Relaxed crystal structures

Ga2B3 (Cmmm), relaxed in r2SCAN:
{"group": "Cmmm", "cell": {"a": 2.941, "b": 12.679, "c": 3.449}, "sites": [["Ga", "4i", 0, 0.1658, 0], ["B", "2c", 0.5, 0, 0.5], ["B", "4j", 0, 0.0663, 0.5]]}

Ga2B3 (P-3), relaxed in r2SCAN:
{"group": "P-3", "cell": {"a": 4.857, "c": 11.676}, "sites": [["B", "6g", 0.8822, 0.1207, 0.1183], ["B", "6g", 0.195, 0.8033, 0.0273], ["Ga", "2d", "2/3", "1/3", 0.2161], ["Ga", "6g", 0.3221, -0.0151, 0.3957]]}

Ga2B3 (P-3m1), relaxed in r2SCAN:
{"group": "P-3m1", "cell": {"a": 5.049, "c": 11.087}, "sites": [["Ga", "2d", "1/3", "2/3", 0.076], ["Ga", "6i", 0.169, 0.831, 0.8094], ["B", "6i", 0.1153, 0.8847, 0.6197], ["B", "6i", 0.1951, 0.8049, 0.4729]]}

GaB (P-3), no spin, relaxed in r2SCAN:
{"group": "P-3", "cell": {"a": 4.95, "c": 14.066}, "sites": [["B", "6g", 0.9002, 0.1343, 0.0962], ["B", "6g", 0.1864, 0.7934, 0.0206], ["Ga", "6g", 0.9945, 0.3592, 0.2351], ["Ga", "6g", 0.6693, -0.0083, 0.4053]]}

Ga2B3 (C2/m), relaxed in r2SCAN:
{"group": "C2/m", "cell": {"a": 9.194, "b": 4.854, "c": 11.01, "beta": 106.07}, "sites": [["B", "4i", 0.9462, 0, 0.1308], ["B", "8j", 0.8347, 0.1797, 0.9979], ["B", "4i", 0.1405, 0, 0.1369], ["B", "8j", 0.0271, 0.3042, 0.0829], ["Ga", "4i", 0.9281, 0, 0.3144], ["Ga", "4i", 0.297, 0, 0.3228], ["Ga", "4i", 0.5718, 0, 0.2956], ["Ga", "4i", 0.1784, 0, 0.5064]]}

Ga2B3 (P-3m1), relaxed in r2SCAN:
{"group": "P-3m1", "cell": {"a": 6.544, "c": 7.33}, "sites": [["B", "6i", 0.9099, 0.0901, 0.1771], ["B", "6i", 0.1495, 0.8505, 0.0446], ["Ga", "2d", "1/3", "2/3", 0.0704], ["Ga", "6i", 0.7958, 0.2042, 0.4062]]}

Ga2B3 (C2/m), relaxed in r2SCAN:
{"group": "C2/m", "cell": {"a": 8.92, "b": 4.91, "c": 43.187, "beta": 96.21}, "sites": [["B", "4i", 0.7606, 0, 0.079], ["B", "4i", 0.9442, 0, 0.0144], ["B", "4i", 0.9632, 0, 0.0812], ["B", "4i", 0.7416, 0, 0.0123], ["B", "8j", 0.6875, 0.178, 0.0458], ["B", "8j", 0.0171, 0.1781, 0.0476], ["B", "8j", 0.8611, 0.2943, 0.0674], ["B", "8j", 0.8436, 0.2941, 0.0261], ["B", "4i", 0.4753, 0, 0.1725], ["B", "4i", 0.6498, 0, 0.1078], ["B", "4i", 0.6718, 0, 0.1743], ["B", "4i", 0.4456, 0, 0.1059], ["B", "8j", 0.3928, 0.1769, 0.1396], ["B", "8j", 0.7229, 0.1789, 0.1411], ["B", "8j", 0.5668, 0.3028, 0.1601], ["B", "8j", 0.5479, 0.2928, 0.1192], ["Ga", "4i", 0.4181, 0, 0.2182], ["Ga", "4i", 0.7821, 0, 0.2211], ["Ga", "4i", 1.0681, 0, 0.2116], ["Ga", "4i", 0.6234, 0, 0.2691], ["Ga", "4i", 0.2693, 0, 0.2624], ["Ga", "4i", 0.4406, 0, 0.317], ["Ga", "4i", 0.7837, 0, 0.3259], ["Ga", "4i", 0.0445, 0, 0.2969], ["Ga", "4i", 0.1981, 0, 0.3511], ["Ga", "4i", 0.6038, 0, 0.3768], ["Ga", "4i", 0.9553, 0, 0.3819], ["Ga", "4i", 0.3545, 0, 0.4043], ["Ga", "4i", 0.7906, 0, 0.4286], ["Ga", "4i", 0.3108, 0, 0.4632], ["Ga", "4i", 0.6267, 0, 0.4753], ["Ga", "4i", 1.0183, 0, 0.4711]]}

Ga2B3 (C2/m), relaxed in r2SCAN:
{"group": "C2/m", "cell": {"a": 86.503, "b": 4.746, "c": 4.926, "beta": 90.23}, "sites": [["B", "4i", 0.2714, 0.5, 0.0724], ["B", "4i", 0.2696, 0.5, 0.4013], ["B", "8j", 0.2841, 0.3196, 0.569], ["B", "8j", 0.2569, 0.3195, 0.9049], ["B", "4i", 0.2885, 0.5, 0.8753], ["B", "4i", 0.2526, 0.5, 0.5988], ["B", "8j", 0.2766, 0.1999, 0.8827], ["B", "8j", 0.2645, 0.2004, 0.5915], ["B", "4i", 0.3121, 0, 0.552], ["B", "4i", 0.3114, 0, 0.8826], ["B", "8j", 0.3254, 0.1826, 0.069], ["B", "8j", 0.2978, 0.1789, 0.3797], ["B", "4i", 0.329, 0, 0.3712], ["B", "4i", 0.2939, 0, 0.0732], ["B", "8j", 0.3171, 0.3155, 0.3732], ["B", "8j", 0.3056, 0.3, 0.0696], ["Ga", "4i", 0.3483, 0, 0.627], ["Ga", "4i", 0.3421, 0.5, 0.9141], ["Ga", "4i", 0.3639, 0, 0.1291], ["Ga", "4i", 0.3612, 0.5, 0.4232], ["Ga", "4i", 0.3897, 0, 0.8716], ["Ga", "4i", 0.3888, 0.5, 0.5911], ["Ga", "4i", 0.404, 0, 0.3825], ["Ga", "4i", 0.4032, 0.5, 0.0944], ["Ga", "4i", 0.4309, 0, 0.597], ["Ga", "4i", 0.4305, 0.5, 0.894], ["Ga", "4i", 0.445, 0, 0.097], ["Ga", "4i", 0.4449, 0.5, 0.3945], ["Ga", "4i", 0.4723, 0, 0.8989], ["Ga", "4i", 0.4721, 0.5, 0.5982], ["Ga", "4i", 0.4864, 0, 0.3998], ["Ga", "4i", 0.4864, 0.5, 0.0993]]}

Ga2B3 (P1), relaxed in r2SCAN:
{"group": "P1", "cell": {"a": 5.168, "b": 4.863, "c": 44.957, "alpha": 89.28, "beta": 88.72, "gamma": 60.46}, "sites": [["B", "1a", 0.438, 0.281, 0.0756], ["B", "1a", 0.882, 0.0639, 0.0138], ["B", "1a", 0.8381, 0.078, 0.0776], ["B", "1a", 0.4816, 0.2667, 0.0119], ["B", "1a", 0.3321, 0.5167, 0.0439], ["B", "1a", 0.3315, 0.1588, 0.0439], ["B", "1a", 0.9879, 0.1863, 0.0455], ["B", "1a", 0.9872, 0.8282, 0.0455], ["B", "1a", 0.6492, 0.4718, 0.0645], ["B", "1a", 0.6551, 0.8767, 0.0644], ["B", "1a", 0.6642, 0.4683, 0.0251], ["B", "1a", 0.6702, 0.8732, 0.025], ["B", "1a", 0.7584, 0.6093, 0.1655], ["B", "1a", 0.1823, 0.4031, 0.1031], ["B", "1a", 0.1468, 0.4149, 0.1663], ["B", "1a", 0.779, 0.607, 0.1015], ["B", "1a", 0.6323, 0.8551, 0.1338], ["B", "1a", 0.6315, 0.4993, 0.1338], ["B", "1a", 0.289, 0.5266, 0.1348], ["B", "1a", 0.2888, 0.1662, 0.1348], ["B", "1a", 0.9515, 0.8184, 0.1532], ["B", "1a", 0.9581, 0.2069, 0.1533], ["B", "1a", 0.9624, 0.8077, 0.114], ["B", "1a", 0.9689, 0.2145, 0.1141], ["B", "1a", 0.5831, 0.7242, 0.9245], ["B", "1a", 0.1392, 0.9413, 0.9863], ["B", "1a", 0.183, 0.9273, 0.9225], ["B", "1a", 0.5396, 0.7384, 0.9882], ["B", "1a", 0.6891, 0.4884, 0.9562], ["B", "1a", 0.6898, 0.8463, 0.9562], ["B", "1a", 0.0333, 0.8188, 0.9545], ["B", "1a", 0.034, 0.1769, 0.9546], ["B", "1a", 0.3719, 0.5333, 0.9355], ["B", "1a", 0.3661, 0.1285, 0.9357], ["B", "1a", 0.3569, 0.5369, 0.975], ["B", "1a", 0.351, 0.1318, 0.9751], ["B", "1a", 0.2634, 0.3975, 0.8345], ["B", "1a", 0.839, 0.6024, 0.897], ["B", "1a", 0.8753, 0.5885, 0.8338], ["B", "1a", 0.2421, 0.3983, 0.8986], ["B", "1a", 0.3894, 0.1506, 0.8662], ["B", "1a", 0.3894, 0.5069, 0.8663], ["B", "1a", 0.7327, 0.4786, 0.8653], ["B", "1a", 0.7324, 0.8394, 0.8653], ["B", "1a", 0.0707, 0.185, 0.8468], ["B", "1a", 0.0636, 0.8006, 0.8469], ["B", "1a", 0.0592, 0.1978, 0.886], ["B", "1a", 0.052, 0.7911, 0.886], ["Ga", "1a", 0.577, 0.7002, 0.2095], ["Ga", "1a", 0.3226, 0.3233, 0.2095], ["Ga", "1a", 0.9179, 0.0251, 0.2031], ["Ga", "1a", 0.47, 0.2933, 0.7916], ["Ga", "1a", 0.694, 0.6909, 0.7908], ["Ga", "1a", 0.0819, 0.9913, 0.7959], ["Ga", "1a", 0.2495, 0.7295, 0.2544], ["Ga", "1a", 0.9621, 0.3488, 0.253], ["Ga", "1a", 0.6829, 0.5022, 0.304], ["Ga", "1a", 1.1805, 0.5091, 0.3056], ["Ga", "1a", 0.7039, 0.0017, 0.3299], ["Ga", "1a", 1.2017, 0.0047, 0.3322], ["Ga", "1a", 0.6632, 0.0028, 0.3864], ["Ga", "1a", 1.1633, 0.0009, 0.3882], ["Ga", "1a", 0.6663, 0.5016, 0.4129], ["Ga", "1a", 1.1669, 0.4998, 0.4133], ["Ga", "1a", 0.6443, 0.4997, 0.469], ["Ga", "1a", 1.1452, 0.4979, 0.4693], ["Ga", "1a", 0.6426, -0.0017, 0.495], ["Ga", "1a", 0.1428, -0.002, 0.495], ["Ga", "1a", 0.6298, -0.0027, 0.551], ["Ga", "1a", 0.1297, -0.0024, 0.5511], ["Ga", "1a", 0.6257, 0.4967, 0.5765], ["Ga", "1a", 0.1255, 0.497, 0.5771], ["Ga", "1a", 0.6145, 0.4954, 0.6326], ["Ga", "1a", 0.1143, 0.4956, 0.6333], ["Ga", "1a", 0.6097, 0.9952, 0.6569], ["Ga", "1a", 0.1092, 0.9948, 0.6605], ["Ga", "1a", 0.6027, 0.9917, 0.7129], ["Ga", "1a", 0.1011, 0.9933, 0.7168], ["Ga", "1a", 0.5959, 0.4916, 0.7392], ["Ga", "1a", 0.0947, 0.4923, 0.7451]]}

Ga2B3 (P-1), relaxed in r2SCAN:
{"group": "P-1", "cell": {"a": 5.149, "b": 4.877, "c": 45.276, "alpha": 92.28, "beta": 93.61, "gamma": 60.35}, "sites": [["B", "2i", 0.4767, 0.2888, 0.0751], ["B", "2i", 0.8806, 0.0632, 0.0137], ["B", "2i", 0.8808, 0.0854, 0.0772], ["B", "2i", 0.4767, 0.2666, 0.0117], ["B", "2i", 0.3498, 0.5199, 0.0436], ["B", "2i", 0.3491, 0.163, 0.0436], ["B", "2i", 1.0075, 0.1894, 0.0452], ["B", "2i", 1.0068, 0.8326, 0.0452], ["B", "2i", 0.6814, 0.4777, 0.0641], ["B", "2i", 0.6869, 0.8833, 0.064], ["B", "2i", 0.6701, 0.469, 0.0248], ["B", "2i", 0.6757, 0.8745, 0.0247], ["B", "2i", 0.8551, 0.6324, 0.1638], ["B", "2i", 0.238, 0.4151, 0.1024], ["B", "2i", 0.2391, 0.4358, 0.165], ["B", "2i", 0.8328, 0.6194, 0.1005], ["B", "2i", 0.7084, 0.8714, 0.1326], ["B", "2i", 0.7068, 0.5157, 0.1327], ["B", "2i", 0.3646, 0.5432, 0.134], ["B", "2i", 0.3633, 0.1833, 0.134], ["B", "2i", 1.0391, 0.8473, 0.1525], ["B", "2i", 1.0428, 0.2182, 0.1525], ["B", "2i", 1.0259, 0.8199, 0.1132], ["B", "2i", 1.0307, 0.2298, 0.1132], ["Ga", "2i", 0.6104, 0.782, 0.2018], ["Ga", "2i", 0.4379, 0.3772, 0.2091], ["Ga", "2i", 1.0601, 0.0464, 0.2238], ["Ga", "2i", 1.0041, 0.5856, 0.2493], ["Ga", "2i", 0.1609, -0.0312, 0.2846], ["Ga", "2i", 0.5524, 0.1111, 0.2637], ["Ga", "2i", 0.1399, 0.4936, 0.3094], ["Ga", "2i", 0.6667, 0.4413, 0.3075], ["Ga", "2i", 0.1853, 0.4867, 0.3653], ["Ga", "2i", 0.6846, 0.4859, 0.3638], ["Ga", "2i", 0.1965, -0.0112, 0.3899], ["Ga", "2i", 0.697, -0.0115, 0.3909], ["Ga", "2i", 0.2236, -0.0059, 0.446], ["Ga", "2i", 0.7236, -0.0059, 0.4465], ["Ga", "2i", 0.2364, 0.4972, 0.4719], ["Ga", "2i", 0.737, 0.4964, 0.4723]]}

Ga2B3 (C2/m), relaxed in r2SCAN:
{"group": "C2/m", "cell": {"a": 24.25, "b": 4.875, "c": 8.704, "beta": 110.98}, "sites": [["Ga", "4i", 0.1134, 0, 0.2837], ["Ga", "4i", 0.1552, 0, 0.8168], ["Ga", "4i", 0.1912, 0, 0.1345], ["Ga", "4i", 0.2408, 0, 0.4551], ["Ga", "4i", 0.2509, 0, 0.7671], ["Ga", "4i", 0.3095, 0, 0.2656], ["Ga", "4i", 0.3452, 0, 0.0153], ["Ga", "4i", 0.3867, 0, 0.5557], ["B", "4i", 0.0575, 0, 0.4364], ["B", "4i", 0.0695, 0, 0.6484], ["B", "4i", 0.4303, 0, 0.0103], ["B", "4i", 0.4421, 0, 0.8214], ["B", "8j", 0.0102, 0.1771, 0.6738], ["B", "8j", 0.0101, 0.323, 0.8465], ["B", "8j", 0.039, 0.1982, 0.0519], ["B", "8j", 0.0388, 0.3024, 0.5257]]}
